Relaxed crystal structures

K2MoBr4F2 (I4/mmm), relaxed in r2SCAN+rVV10:
{"group": "I4/mmm", "cell": {"a": 7.536, "c": 8.302}, "sites": [["K", "4d", 0, 0.5, 0.25], ["Mo", "2a", 0, 0, 0], ["Br", "8h", 0.2424, 0.2424, 0], ["F", "4e", 0, 0, 0.2219]]}

Rb2MoBr6 (I4/mmm), relaxed in r2SCAN+rVV10:
{"group": "I4/mmm", "cell": {"a": 7.238, "c": 10.839}, "sites": [["Rb", "4d", 0, 0.5, 0.25], ["Mo", "2a", 0, 0, 0], ["Br", "8h", 0.2468, 0.2468, 0], ["Br", "4e", 0, 0, 0.2381]]}

Rb3MoBr6 (R-3c), relaxed in r2SCAN+rVV10:
{"group": "R-3c", "cell": {"a": 12.779, "c": 15.069}, "sites": [["Rb", "18e", 0.3721, 0, 0.25], ["Mo", "6b", 0, 0, 0], ["Br", "36f", 0.1763, 0.0245, 0.1025]]}

Rb3MoI3Br3 (R3c), relaxed in r2SCAN+rVV10:
{"group": "R3c", "cell": {"a": 13.359, "c": 15.256}, "sites": [["Rb", "18b", 0.3852, -0.0097, 0.25], ["Mo", "6a", 0, 0, -0.0088], ["Br", "18b", 0.172, 0.0301, 0.0921], ["I", "18b", -0.1849, -0.0363, -0.1203]]}

Rb3MoI3Br3 (P63), relaxed in r2SCAN+rVV10:
{"group": "P6_3", "cell": {"a": 13.093, "c": 6.664}, "sites": [["Rb", "6c", 0.6188, 0.6307, 0.5], ["Mo", "2b", "1/3", "2/3", 0.2328], ["Br", "6c", 0.326, 0.4987, 0.4538], ["I", "6c", 0.5228, 0.6867, -0.005]]}

Rb3MoBr6 (P6322), relaxed in r2SCAN+rVV10:
{"group": "P6_322", "cell": {"a": 12.64, "c": 6.262}, "sites": [["Rb", "6g", 0.6264, 0, 0], ["Mo", "2c", "1/3", "2/3", 0.25], ["Br", "12i", 0.1678, 0.4886, 0.0165]]}

YMoIBr5 (F222), relaxed in r2SCAN+rVV10:
{"group": "F222", "cell": {"a": 15.682, "b": 15.851, "c": 10.994}, "sites": [["Mo", "8e", 0.1231, 0, 0], ["Y", "8i", 0.25, 0.8797, 0.25], ["I", "8f", 0, 0.1266, 0], ["Br", "8j", 0.6288, 0.25, 0.25], ["Br", "16k", 0.2437, 0.1159, 0.0036], ["Br", "16k", 0.1231, -0.0024, -0.2381]]}

YMoI4Br2 (C2), relaxed in r2SCAN+rVV10:
{"group": "C2", "cell": {"a": 16.727, "b": 11.232, "c": 11.679, "beta": 135.34}, "sites": [["Mo", "4c", 0.1205, 0, -0.0028], ["Y", "4c", 0.1259, 0.2602, -0.2503], ["I", "4c", 0.1176, 0.001, 0.2352], ["Br", "4c", 0.8879, 0.2653, 0.5039], ["Br", "4c", 0.3452, 0.006, 0.2243], ["I", "4c", 0.1139, -0.0085, -0.2507], ["I", "4c", 0.1185, -0.2513, -0.0048], ["I", "4c", 0.1238, 0.2512, 0.005]]}

BiMoI4Br2 (C2), relaxed in r2SCAN+rVV10:
{"group": "C2", "cell": {"a": 16.308, "b": 11.418, "c": 11.737, "beta": 133.15}, "sites": [["Mo", "4c", 0.1131, 0, -0.0033], ["Bi", "4c", 0.1269, 0.2571, -0.2492], ["Br", "4c", 0.1065, 0.0009, 0.213], ["I", "4c", 0.8669, 0.2685, 0.5066], ["Br", "4c", 0.3325, 0.0072, 0.208], ["I", "4c", 0.1147, -0.0089, -0.2422], ["I", "4c", 0.116, -0.2467, -0.0047], ["I", "4c", 0.1208, 0.2465, 0.0053]]}

BiI3 (R-3), no spin, relaxed in r2SCAN+rVV10:
{"group": "R-3", "cell": {"a": 7.549, "c": 20.871}, "sites": [["Bi", "6c", 0, 0, 0.1666], ["I", "18f", 0.3354, 0.3321, 0.0802]]}

BiMoI4Br2 (C2), relaxed in r2SCAN+rVV10:
{"group": "C2", "cell": {"a": 15.63, "b": 11.892, "c": 11.782, "beta": 133.92}, "sites": [["Mo", "4c", 0.1199, 0, 0.0029], ["Bi", "4c", 0.1258, 0.2496, -0.2502], ["Br", "4c", 0.1119, 0.0012, 0.2171], ["I", "4c", 0.8538, 0.2471, 0.495], ["I", "4c", 0.3699, 0.007, 0.2412], ["I", "4c", 0.1274, -0.0086, -0.2293], ["Br", "4c", 0.1187, -0.2198, 0.002], ["I", "4c", 0.1258, 0.2363, 0.0076]]}

YMoIBr5 (F222), relaxed in r2SCAN:
{"group": "F222", "cell": {"a": 16.13, "b": 16.188, "c": 11.153}, "sites": [["Mo", "8e", 0.1266, 0, 0], ["Y", "8i", 0.25, 0.8786, 0.25], ["I", "8f", 0, 0.1188, 0], ["Br", "8j", 0.6329, 0.25, 0.25], ["Br", "16k", 0.2423, 0.115, 0.0009], ["Br", "16k", 0.1268, 0.0002, -0.2352]]}
